Relaxed surfaces of Fe7Al (I4/mmm)

Miller indices refer to the conventional cell with roughly a = 4.1 Å, c = 11.5 Å. A slab's termination, or an adsorbate's site, needn't be the most stable one. Unless it was free, the lattice is the bulk crystal's, which may come from another functional.

A (116) slab (7 Al and 49 Fe atoms, net moment 128.9 μB), relaxed in r2SCAN with the first 20 atoms held:
56
Lattice="5.7518 0 0 0 10.3607 0 0 0 24.8537" pbc="T T F"
Fe 1.438 7.585 10.687
Fe 4.314 7.585 10.687
Fe 0 9.539 11.029
Fe 2.876 9.568 11.072
Fe 1.438 1.162 11.415
Fe 4.314 1.162 11.415
Al 0 3.176 11.847
Fe 2.876 3.176 11.847
Fe 1.438 5.19 12.279
Fe 4.314 5.19 12.279
Fe 2.876 7.144 12.621
Fe 0 7.173 12.665
Fe 1.438 9.127 13.007
Fe 4.314 9.127 13.007
Fe 0 0.781 13.439
Al 2.876 0.781 13.439
Fe 1.438 2.795 13.871
Fe 4.314 2.795 13.871
Fe 0 4.75 14.214
Fe 2.876 4.778 14.257
Al 2.876 10.359 7.14
Fe 0 0.018 7.226
Fe 1.399 2.003 7.521
Fe 4.353 2.003 7.521
Fe 0 3.974 7.874
Fe 2.876 4.001 7.915
Fe 1.404 5.923 8.237
Fe 4.347 5.923 8.237
Al 0 7.993 8.605
Fe 2.876 7.975 8.679
Fe 1.436 9.967 9.096
Fe 4.316 9.967 9.096
Fe 0 1.606 9.495
Fe 2.876 1.583 9.453
Fe 1.444 3.562 9.817
Fe 4.307 3.562 9.817
Fe 0 5.571 10.25
Al 2.876 5.579 10.265
Fe 1.438 6.723 14.624
Fe 4.314 6.723 14.624
Al 0 8.737 15.026
Fe 2.876 8.745 15.054
Fe 1.437 0.397 15.455
Fe 4.315 0.397 15.455
Fe 0 2.38 15.806
Fe 2.876 2.385 15.812
Fe 1.397 4.33 16.249
Fe 4.355 4.33 16.249
Fe 0 6.401 16.585
Al 2.876 6.356 16.696
Fe 1.466 8.426 17.077
Fe 4.286 8.426 17.077
Fe 0 0.006 17.348
Fe 2.876 0.066 17.413
Fe 1.422 2.029 17.688
Fe 4.33 2.029 17.688

A (118) slab (8 Al and 56 Fe atoms, net moment 147.6 μB), relaxed in r2SCAN:
64
Lattice="5.7518 0 0 2.8759 12.8546 0 0 0 24.3333" pbc="T T F"
Fe 1.454 1.85 7.175
Fe 4.298 1.85 7.175
Fe 2.876 3.828 7.739
Fe 5.752 3.766 7.685
Al 2.876 10.258 7.745
Fe 5.752 10.274 7.811
Fe 1.394 5.712 8.264
Fe 4.358 5.712 8.264
Fe 4.35 12.233 8.293
Fe 7.154 12.233 8.293
Al 5.752 7.739 8.865
Fe 2.876 1.262 8.994
Fe 5.752 1.259 8.989
Fe 2.876 7.713 8.96
Fe 1.445 3.189 9.572
Fe 4.307 3.189 9.572
Fe 4.323 9.639 9.635
Fe 7.181 9.639 9.635
Al 2.876 5.146 10.249
Fe 5.752 5.133 10.226
Fe 2.876 11.561 10.224
Fe 5.752 11.572 10.278
Fe 1.429 0.603 10.873
Fe 4.323 0.603 10.873
Fe 4.314 7.093 10.88
Fe 7.19 7.093 10.88
Fe 2.876 2.562 11.521
Al 5.752 2.569 11.517
Fe 5.752 8.972 11.529
Fe 2.876 8.993 11.555
Fe 4.31 10.892 12.126
Fe 7.194 10.892 12.126
Fe 1.442 4.508 12.207
Fe 4.31 4.508 12.207
Fe 2.876 6.408 12.778
Fe 5.752 6.428 12.805
Fe 2.876 12.839 12.813
Al 5.752 12.832 12.816
Fe 1.447 1.943 13.461
Fe 4.305 1.943 13.461
Fe 4.314 8.307 13.453
Fe 7.19 8.307 13.453
Fe 2.876 3.839 14.11
Fe 5.752 3.828 14.056
Al 2.876 10.255 14.084
Fe 5.752 10.268 14.107
Fe 1.429 5.761 14.698
Fe 4.323 5.761 14.698
Fe 4.307 12.211 14.761
Fe 7.196 12.211 14.761
Fe 2.876 1.287 15.344
Fe 5.752 1.284 15.339
Fe 2.876 7.688 15.374
Al 5.752 7.661 15.468
Fe 1.402 3.168 16.041
Fe 4.35 3.168 16.041
Fe 4.358 9.688 16.069
Fe 7.146 9.688 16.069
Fe 5.752 5.127 16.522
Al 2.876 5.142 16.588
Fe 2.876 11.573 16.594
Fe 5.752 11.634 16.648
Fe 1.422 0.696 17.158
Fe 4.33 0.696 17.158
